Relaxed surfaces of BaRuO3 (P63/mmc)

Miller indices refer to the conventional cell with roughly a = 5.8 Å, c = 14.3 Å. A slab's termination, or an adsorbate's site, needn't be the most stable one. Unless it was free, the lattice is the bulk crystal's, which may come from another functional.

A (10-10) slab with CO added as an adsorbate (24 Ba, 1 C, 73 O and 24 Ru atoms, net moment 48 μB), relaxed in r2SCAN with the first 64 atoms held:
122
Lattice="11.4888 0 0 0 14.1237 0 0 0 25.7496" pbc="T T F"
O 2.872 10.681 6.766
O 8.617 10.681 6.766
Ba 0 11.006 6.761
Ba 5.744 11.006 6.761
Ru 0 7.274 7.139
Ru 5.744 7.274 7.139
O 1.556 8.173 7.082
O 4.188 8.173 7.082
O 7.301 8.173 7.082
O 9.933 8.173 7.082
O 1.49 12.973 7.641
O 4.254 12.973 7.641
O 7.235 12.973 7.641
O 9.999 12.973 7.641
O 0 5.716 8.096
O 5.744 5.716 8.096
Ru 2.872 9.241 8.14
Ru 8.617 9.241 8.14
Ru 2.872 11.927 8.286
Ru 8.617 11.927 8.286
Ba 2.872 1.1 8.383
Ba 8.617 1.1 8.383
Ba 2.872 5.614 8.425
Ba 8.617 5.614 8.425
O 0 1.147 8.484
O 5.744 1.147 8.484
O 1.528 10.494 8.987
O 4.217 10.494 8.987
O 7.272 10.494 8.987
O 9.961 10.494 8.987
O 1.344 3.497 9.242
O 4.4 3.497 9.242
O 7.088 3.497 9.242
O 10.145 3.497 9.242
O 2.872 8.088 9.794
O 8.617 8.088 9.794
Ru 0 4.821 9.936
Ru 5.744 4.821 9.936
Ru 0 2.206 9.954
Ru 5.744 2.206 9.954
Ba 0 12.896 9.987
Ba 5.744 12.896 9.987
Ba 0 8.509 10.081
Ba 5.744 8.509 10.081
O 2.872 12.944 10.081
O 8.617 12.944 10.081
O 1.467 5.933 10.678
O 4.278 5.933 10.678
O 7.211 5.933 10.678
O 10.022 5.933 10.678
O 1.466 1.161 10.889
O 4.278 1.161 10.889
O 7.21 1.161 10.889
O 10.023 1.161 10.889
O 0 3.619 11.53
O 5.744 3.619 11.53
Ru 2.872 7.052 11.512
Ru 8.617 7.052 11.512
Ba 2.872 10.58 11.555
Ba 8.617 10.58 11.555
Ba 2.872 3.519 11.694
Ba 8.617 3.519 11.694
Ru 2.872 14.114 11.737
Ru 8.617 14.114 11.737
O 0 10.685 11.719
O 5.745 10.679 11.742
O 1.466 8.222 12.353
O 4.277 8.226 12.365
O 7.213 8.226 12.365
O 10.022 8.221 12.353
O 4.287 13.003 12.532
O 7.201 13.003 12.531
O 1.471 12.99 12.59
O 10.017 12.991 12.591
Ba 0 1.448 13.171
O 2.868 5.885 13.169
O 8.62 5.885 13.169
Ba 5.744 1.382 13.283
Ba 0 5.818 13.276
Ba 5.744 5.823 13.269
Ru -0.001 9.265 13.296
Ru 5.745 9.28 13.298
Ru -0.001 11.88 13.319
Ru 5.745 11.949 13.325
O 2.818 1.084 13.397
O 8.669 1.081 13.4
O 1.337 10.549 14.004
O 10.15 10.548 14.003
O 4.422 10.598 14.012
O 7.067 10.598 14.011
O 1.524 3.45 14.268
O 4.204 3.418 14.259
O 7.284 3.418 14.261
O 9.962 3.449 14.267
O 0 8.195 14.756
O 5.745 8.222 14.767
Ba 2.869 8.159 14.874
Ba 8.62 8.16 14.874
Ba 2.971 12.699 14.882
Ba 8.518 12.701 14.884
Ru 2.875 4.853 14.964
Ru 8.613 4.853 14.965
O 5.745 13.024 14.977
Ru 8.631 2.15 15.093
Ru 2.857 2.15 15.092
O 11.488 12.746 15.175
O 1.497 5.894 15.623
O 4.247 5.922 15.593
O 7.241 5.922 15.595
O 9.992 5.894 15.623
O 4.031 0.82 15.885
O 7.46 0.821 15.895
Ru 0.002 0.181 16.112
O 1.514 1.131 16.173
O 9.977 1.129 16.168
Ru 5.743 0.4 16.485
O 2.889 3.579 16.47
O 8.601 3.579 16.471
Ba 0.001 3.923 16.51
Ba 5.743 4.014 16.561
C 5.733 1.375 17.993
O 5.72 2.055 18.953

A (10-10) slab with CO added as an adsorbate (24 Ba, 1 C, 73 O and 24 Ru atoms, net moment 46 μB), relaxed in r2SCAN with the first 64 atoms held:
122
Lattice="11.4888 0 0 0 14.1237 0 0 0 25.7496" pbc="T T F"
O 2.872 10.681 6.766
O 8.617 10.681 6.766
Ba 0 11.006 6.761
Ba 5.744 11.006 6.761
Ru 0 7.274 7.139
Ru 5.744 7.274 7.139
O 1.556 8.173 7.082
O 4.188 8.173 7.082
O 7.301 8.173 7.082
O 9.933 8.173 7.082
O 1.49 12.973 7.641
O 4.254 12.973 7.641
O 7.235 12.973 7.641
O 9.999 12.973 7.641
O 0 5.716 8.096
O 5.744 5.716 8.096
Ru 2.872 9.241 8.14
Ru 8.617 9.241 8.14
Ru 2.872 11.927 8.286
Ru 8.617 11.927 8.286
Ba 2.872 1.1 8.383
Ba 8.617 1.1 8.383
Ba 2.872 5.614 8.425
Ba 8.617 5.614 8.425
O 0 1.147 8.484
O 5.744 1.147 8.484
O 1.528 10.494 8.987
O 4.217 10.494 8.987
O 7.272 10.494 8.987
O 9.961 10.494 8.987
O 1.344 3.497 9.242
O 4.4 3.497 9.242
O 7.088 3.497 9.242
O 10.145 3.497 9.242
O 2.872 8.088 9.794
O 8.617 8.088 9.794
Ru 0 4.821 9.936
Ru 5.744 4.821 9.936
Ru 0 2.206 9.954
Ru 5.744 2.206 9.954
Ba 0 12.896 9.987
Ba 5.744 12.896 9.987
Ba 0 8.509 10.081
Ba 5.744 8.509 10.081
O 2.872 12.944 10.081
O 8.617 12.944 10.081
O 1.467 5.933 10.678
O 4.278 5.933 10.678
O 7.211 5.933 10.678
O 10.022 5.933 10.678
O 1.466 1.161 10.889
O 4.278 1.161 10.889
O 7.21 1.161 10.889
O 10.023 1.161 10.889
O 0 3.619 11.53
O 5.744 3.619 11.53
Ru 2.872 7.052 11.512
Ru 8.617 7.052 11.512
Ba 2.872 10.58 11.555
Ba 8.617 10.58 11.555
Ba 2.872 3.519 11.694
Ba 8.617 3.519 11.694
Ru 2.872 14.114 11.737
Ru 8.617 14.114 11.737
O 5.768 10.709 11.705
O 0.011 10.593 11.802
O 4.311 8.231 12.35
O 7.241 8.251 12.33
O 10.037 8.145 12.417
O 1.49 8.21 12.373
O 1.451 13.013 12.568
O 4.263 12.998 12.571
O 7.189 13.049 12.575
O 10.003 12.95 12.573
Ba 0.005 1.43 13.161
Ba 5.724 1.454 13.164
Ba 11.424 5.741 13.16
Ba 5.723 5.843 13.244
O 2.834 5.926 13.165
O 8.557 5.862 13.175
Ru 5.808 9.305 13.245
Ru 0.04 9.25 13.277
Ru 5.753 11.912 13.317
O 8.643 1.031 13.44
O 2.88 1.087 13.441
Ru 0.007 11.847 13.364
O 1.376 10.539 14.023
O 4.436 10.575 14
O 7.131 10.597 13.978
O 10.185 10.482 14.055
O 7.209 3.396 14.271
O 9.916 3.433 14.263
O 1.455 3.52 14.279
O 4.138 3.604 14.302
O 5.843 8.229 14.729
Ba 2.855 12.717 14.812
Ba 8.614 12.686 14.84
O 11.479 7.862 14.885
Ba 8.58 8.139 14.867
Ba 3.21 8.386 14.873
Ru 8.539 4.835 14.974
Ru 2.834 4.925 14.951
Ru 8.586 2.161 15.105
Ru 2.826 2.273 15.136
O 5.72 12.791 15.161
O 11.483 12.76 15.168
O 7.141 5.879 15.6
O 1.154 6.117 15.636
O 9.897 5.862 15.676
O 4.124 6.017 15.68
C 0.761 7.373 15.83
Ru 0.009 0.218 16.094
Ru 5.694 0.242 16.091
O 7.317 1.025 16.111
O 1.561 1.13 16.151
O 9.946 1.129 16.167
O 4.205 1.25 16.192
O 8.54 3.583 16.495
O 2.795 3.701 16.507
Ba 11.377 3.857 16.501
Ba 5.651 3.994 16.536
O 1.164 8.039 16.788

A (10-10) slab (24 Ba, 72 O and 24 Ru atoms, net moment 48 μB), relaxed in r2SCAN with the first 64 atoms held:
120
Lattice="11.4888 0 0 0 14.1237 0 0 0 25.7496" pbc="T T F"
O 2.872 10.681 6.766
O 8.617 10.681 6.766
Ba 0 11.006 6.761
Ba 5.744 11.006 6.761
Ru 0 7.274 7.139
Ru 5.744 7.274 7.139
O 1.556 8.173 7.082
O 4.188 8.173 7.082
O 7.301 8.173 7.082
O 9.933 8.173 7.082
O 1.49 12.973 7.641
O 4.254 12.973 7.641
O 7.235 12.973 7.641
O 9.999 12.973 7.641
O 0 5.716 8.096
O 5.744 5.716 8.096
Ru 2.872 9.241 8.14
Ru 8.617 9.241 8.14
Ru 2.872 11.927 8.286
Ru 8.617 11.927 8.286
Ba 2.872 1.1 8.383
Ba 8.617 1.1 8.383
Ba 2.872 5.614 8.425
Ba 8.617 5.614 8.425
O 0 1.147 8.484
O 5.744 1.147 8.484
O 1.528 10.494 8.987
O 4.217 10.494 8.987
O 7.272 10.494 8.987
O 9.961 10.494 8.987
O 1.344 3.497 9.242
O 4.4 3.497 9.242
O 7.088 3.497 9.242
O 10.145 3.497 9.242
O 2.872 8.088 9.794
O 8.617 8.088 9.794
Ru 0 4.821 9.936
Ru 5.744 4.821 9.936
Ru 0 2.206 9.954
Ru 5.744 2.206 9.954
Ba 0 12.896 9.987
Ba 5.744 12.896 9.987
Ba 0 8.509 10.081
Ba 5.744 8.509 10.081
O 2.872 12.944 10.081
O 8.617 12.944 10.081
O 1.467 5.933 10.678
O 4.278 5.933 10.678
O 7.211 5.933 10.678
O 10.022 5.933 10.678
O 1.466 1.161 10.889
O 4.278 1.161 10.889
O 7.21 1.161 10.889
O 10.023 1.161 10.889
O 0 3.619 11.53
O 5.744 3.619 11.53
Ru 2.872 7.052 11.512
Ru 8.617 7.052 11.512
Ba 2.872 10.58 11.555
Ba 8.617 10.58 11.555
Ba 2.872 3.519 11.694
Ba 8.617 3.519 11.694
Ru 2.872 14.114 11.737
Ru 8.617 14.114 11.737
O 0 10.681 11.72
O 5.745 10.681 11.72
O 1.465 8.224 12.361
O 4.279 8.223 12.361
O 7.21 8.223 12.361
O 10.023 8.224 12.361
O 1.467 12.994 12.571
O 4.278 12.994 12.571
O 7.211 12.994 12.571
O 10.022 12.993 12.571
Ba 0 1.446 13.168
Ba 5.745 1.448 13.168
O 2.872 5.882 13.168
O 8.617 5.882 13.168
Ba 0 5.835 13.262
Ba 5.744 5.835 13.261
Ru 0 9.268 13.296
Ru 5.744 9.268 13.297
Ru 0 11.884 13.312
Ru 5.744 11.883 13.312
O 2.873 1.026 13.455
O 8.617 1.026 13.456
O 1.344 10.559 14.008
O 4.4 10.558 14.008
O 7.088 10.558 14.008
O 10.145 10.559 14.008
O 1.528 3.432 14.262
O 4.216 3.432 14.261
O 7.272 3.432 14.262
O 9.961 3.432 14.262
O -0.001 8.208 14.765
O 5.744 8.209 14.766
Ba 2.872 12.676 14.825
Ba 8.617 12.676 14.825
Ba 2.872 8.164 14.866
Ba 8.617 8.163 14.866
Ru 2.872 4.866 14.963
Ru 8.616 4.866 14.963
Ru 2.873 2.18 15.109
Ru 8.617 2.179 15.11
O 0 12.782 15.149
O 5.744 12.781 15.151
O 1.49 5.912 15.609
O 4.254 5.912 15.608
O 7.234 5.912 15.608
O 9.998 5.912 15.609
Ru 0 0.214 16.111
Ru 5.745 0.214 16.111
O 1.558 1.109 16.167
O 4.189 1.113 16.17
O 7.303 1.11 16.168
O 9.933 1.114 16.17
O 2.872 3.62 16.483
O 8.616 3.62 16.483
Ba -0.001 3.944 16.488
Ba 5.744 3.945 16.488
